Relaxed surfaces of Tm3Ga9Pt2 (Immm)

Miller indices refer to the conventional cell with roughly a = 4.2 Å, b = 9.6 Å, c = 12.4 Å. A slab's termination, or an adsorbate's site, needn't be the most stable one. Unless it was free, the lattice is the bulk crystal's, which may come from another functional.

A (011) slab (18 Ga, 4 Pt and 6 Tm atoms), relaxed in r2SCAN with the first 11 atoms held:
28
Lattice="4.135 0 0 2.0675 7.846 0 0 0 30.0067" pbc="T T F"
Ga 4.135 6.392 12.652
Pt 2.068 7.663 13.607
Ga 4.135 2.343 13.74
Tm 2.068 4.583 13.985
Ga 2.068 1.003 14.664
Ga 4.135 6.241 15.342
Ga 4.135 3.632 16.02
Tm 4.135 0.052 16.7
Ga 2.068 2.293 16.945
Pt 2.068 4.819 17.078
Ga 4.135 6.09 18.033
Ga 2.069 4.4 7.844
Ga 2.068 1.951 8.458
Ga 4.135 0.641 9.034
Tm 4.136 6.309 8.963
Pt 4.136 3.241 9.452
Ga 2.068 4.536 10.466
Ga 2.068 7.064 11.11
Tm 2.068 1.545 11.547
Ga 4.135 3.9 11.867
Ga 2.066 0.708 18.843
Tm 4.135 3.143 19.059
Ga 2.067 5.403 19.578
Ga 4.134 0.189 20.453
Pt 2.067 1.529 21.188
Tm 4.134 6.201 21.488
Ga 2.067 4.087 21.866
Ga 4.134 2.611 22.105

A (010) slab (27 Ga, 6 Pt and 9 Tm atoms), relaxed in r2SCAN with the first 14 atoms held:
42
Lattice="4.135 0 0 0 12.1396 0 0 0 28.9848" pbc="T T F"
Ga 2.068 2.039 12.622
Ga 2.068 10.101 12.622
Ga 2.068 4.482 13.569
Pt 0 6.07 13.635
Ga 2.068 7.658 13.569
Pt 2.068 0 14.119
Ga 0 1.588 14.186
Ga 0 10.551 14.186
Ga 0 4.031 15.133
Ga 0 8.109 15.133
Ga 0 0 16.363
Tm 2.068 2.142 16.363
Tm 2.068 6.07 16.363
Tm 2.068 9.997 16.363
Ga 0 3.814 7.904
Ga 0 8.326 7.904
Ga 0 1.398 8.404
Ga 0 10.741 8.404
Pt 2.068 0 8.969
Pt 0 6.07 8.973
Ga 2.068 4.665 9.383
Ga 2.068 7.475 9.383
Ga 2.068 2.199 10.052
Ga 2.068 9.94 10.052
Tm 0 0 11.324
Tm 0 3.906 11.454
Tm 0 8.234 11.454
Ga 2.068 6.07 11.559
Ga 0 4.078 17.583
Ga 0 8.062 17.583
Ga 0 1.664 18.538
Ga 0 10.475 18.538
Pt 2.068 0 18.611
Ga 2.068 4.424 19.084
Ga 2.068 7.716 19.084
Pt 0 6.07 19.262
Ga 2.068 1.994 20.351
Ga 2.068 10.145 20.351
Tm 0 0 20.902
Tm 0 3.893 21.117
Tm 0 8.247 21.117
Ga 2.068 6.07 21.284

A (130) slab (36 Ga, 8 Pt and 12 Tm atoms), relaxed in r2SCAN with the first 23 atoms held:
56
Lattice="10.0016 0 0 2.6343 9.6484 0 0 0 25.2151" pbc="T T F"
Tm 9.891 2.611 10.642
Tm 7.507 5.732 10.642
Tm 5.124 8.854 10.642
Ga 4.518 1.451 11.048
Ga 6.851 2.666 10.975
Ga 2.59 3.976 11.048
Ga 4.376 5.907 10.975
Pt 10.145 7.747 11.478
Ga 12.543 9.577 11.935
Pt 2.305 1.76 12.393
Ga 9.86 5.531 12.822
Ga 7.932 8.055 12.822
Ga 8.074 3.6 12.895
Ga 5.599 6.841 12.895
Tm 7.326 0.653 13.228
Tm 4.943 3.774 13.228
Tm 2.559 6.896 13.228
Ga 4.286 0.708 13.561
Ga 10.027 2.018 13.634
Ga 1.812 3.949 13.561
Ga 4.588 9.142 13.634
Pt 7.581 5.789 14.064
Ga 9.979 7.619 14.521
Ga 8.017 1.072 7.647
Ga 3.146 7.452 7.647
Ga 2.365 0.067 7.699
Ga 0.688 2.264 7.699
Ga 9.381 4.737 8.042
Ga 7.041 7.802 8.042
Tm 5.155 1.101 8.164
Tm 2.42 4.683 8.164
Tm 10.154 7.753 8.244
Ga 7.226 3.443 8.476
Ga 5.225 6.064 8.476
Pt 0.011 0.008 8.791
Ga 2.632 2.01 9.404
Pt 4.905 3.745 9.575
Ga 7.851 0.382 10.239
Ga 2.436 7.473 10.239
Ga 10.567 5.522 10.266
Ga 8.11 8.74 10.266
Pt 12.245 9.35 14.868
Ga 7.363 3.228 15.424
Ga 5.053 6.253 15.424
Tm 2.383 1.82 15.621
Tm 9.929 4.793 15.718
Tm 7.239 8.316 15.718
Ga 5.406 1.438 15.829
Ga 2.811 4.837 15.829
Pt 5.013 3.828 16.071
Ga 9.436 1.888 16.26
Ga 4.306 8.606 16.26
Ga 11.875 7.23 16.373
Ga 10.103 9.552 16.373
Ga 7.194 5.493 16.763
Pt 9.304 7.104 17.066

A (031) slab (72 Ga, 16 Pt and 24 Tm atoms), relaxed in r2SCAN with the first 42 atoms held:
112
Lattice="4.135 0 0 0 37.7517 0 0 0 28.0898" pbc="T T F"
Ga 2.068 6.814 11.768
Ga 0 25.69 11.768
Tm 0 15.5 11.882
Tm 2.068 34.375 11.882
Ga 0 2.903 12.321
Ga 2.068 21.779 12.321
Ga 2.068 17.566 12.446
Ga 0 36.442 12.446
Ga 2.068 13.354 12.572
Ga 0 32.23 12.572
Tm 2.068 0.757 13.01
Tm 0 19.633 13.01
Ga 0 9.443 13.125
Ga 2.068 28.319 13.125
Ga 0 6.837 13.395
Ga 2.068 25.713 13.395
Pt 2.068 10.992 13.479
Pt 0 29.868 13.479
Tm 2.068 4.546 14.045
Ga 0 12.507 13.961
Tm 0 23.422 14.045
Ga 2.068 31.383 13.961
Ga 2.068 15.461 14.128
Ga 0 34.337 14.128
Pt 0 16.975 14.611
Pt 2.068 35.851 14.611
Ga 0 2.255 14.695
Ga 2.068 21.131 14.695
Ga 2.068 18.525 14.965
Ga 0 37.401 14.965
Tm 2.068 8.335 15.079
Tm 0 27.211 15.079
Ga 0 14.614 15.518
Ga 2.068 33.49 15.518
Ga 0 10.401 15.644
Ga 2.068 29.277 15.644
Ga 0 6.189 15.769
Ga 2.068 25.065 15.769
Tm 2.068 12.468 16.208
Tm 0 31.344 16.208
Ga 2.068 2.278 16.322
Ga 0 21.154 16.322
Ga 2.068 29.833 8.019
Ga 0 10.821 8.058
Ga 2.068 35.336 8.114
Tm 0 37.503 8.062
Ga 0 13.663 8.326
Ga 0 16.162 8.528
Pt 0 31.14 8.516
Ga 2.068 32.769 8.48
Pt 2.068 12.173 8.579
Ga 2.068 9.585 8.686
Ga 0 28.567 8.755
Tm 0 3.638 8.918
Tm 2.068 22.451 8.966
Ga 2.068 1.597 9.109
Ga 0 20.365 9.085
Ga 2.068 5.718 9.327
Ga 0 24.57 9.349
Tm 0 7.873 9.802
Tm 2.068 26.771 9.805
Ga 2.068 16.694 10.006
Ga 0 35.407 9.954
Ga 2.068 14.111 10.124
Ga 0 32.913 10.217
Pt 0 18.131 10.31
Pt 2.068 37.024 10.351
Ga 2.068 19.684 10.612
Ga 0 0.853 10.761
Ga 2.068 3.628 11.011
Tm 0 11.772 10.965
Ga 0 22.495 11.038
Tm 2.068 30.627 10.969
Pt 0 5.264 11.306
Pt 2.068 24.171 11.331
Ga 2.068 9.459 11.357
Ga 0 28.328 11.388
Ga 0 18.509 16.733
Ga 2.068 37.391 16.701
Pt 0 3.797 16.759
Pt 2.068 22.704 16.784
Ga 2.068 5.472 17.052
Tm 2.068 16.195 17.125
Ga 0 24.339 17.079
Tm 0 35.093 17.121
Ga 2.068 27.115 17.328
Ga 0 8.284 17.478
Pt 0 28.696 17.739
Pt 2.068 9.837 17.78
Ga 2.068 32.807 17.873
Ga 0 13.857 17.966
Ga 0 11.274 18.084
Ga 2.068 30.312 18.136
Tm 0 1.197 18.285
Tm 2.068 20.095 18.288
Ga 2.068 3.397 18.741
Ga 0 22.25 18.763
Ga 2.068 7.603 19.005
Ga 0 26.37 18.981
Tm 0 5.517 19.124
Tm 2.068 24.33 19.172
Ga 2.068 37.152 19.335
Ga 0 18.383 19.404
Pt 0 15.795 19.511
Ga 2.068 11.806 19.562
Ga 0 32.95 19.61
Pt 2.068 34.58 19.574
Ga 2.068 14.305 19.764
Ga 2.068 17.146 20.032
Tm 2.068 28.216 20.027
Ga 0 30.384 19.976
Ga 0 35.886 20.071
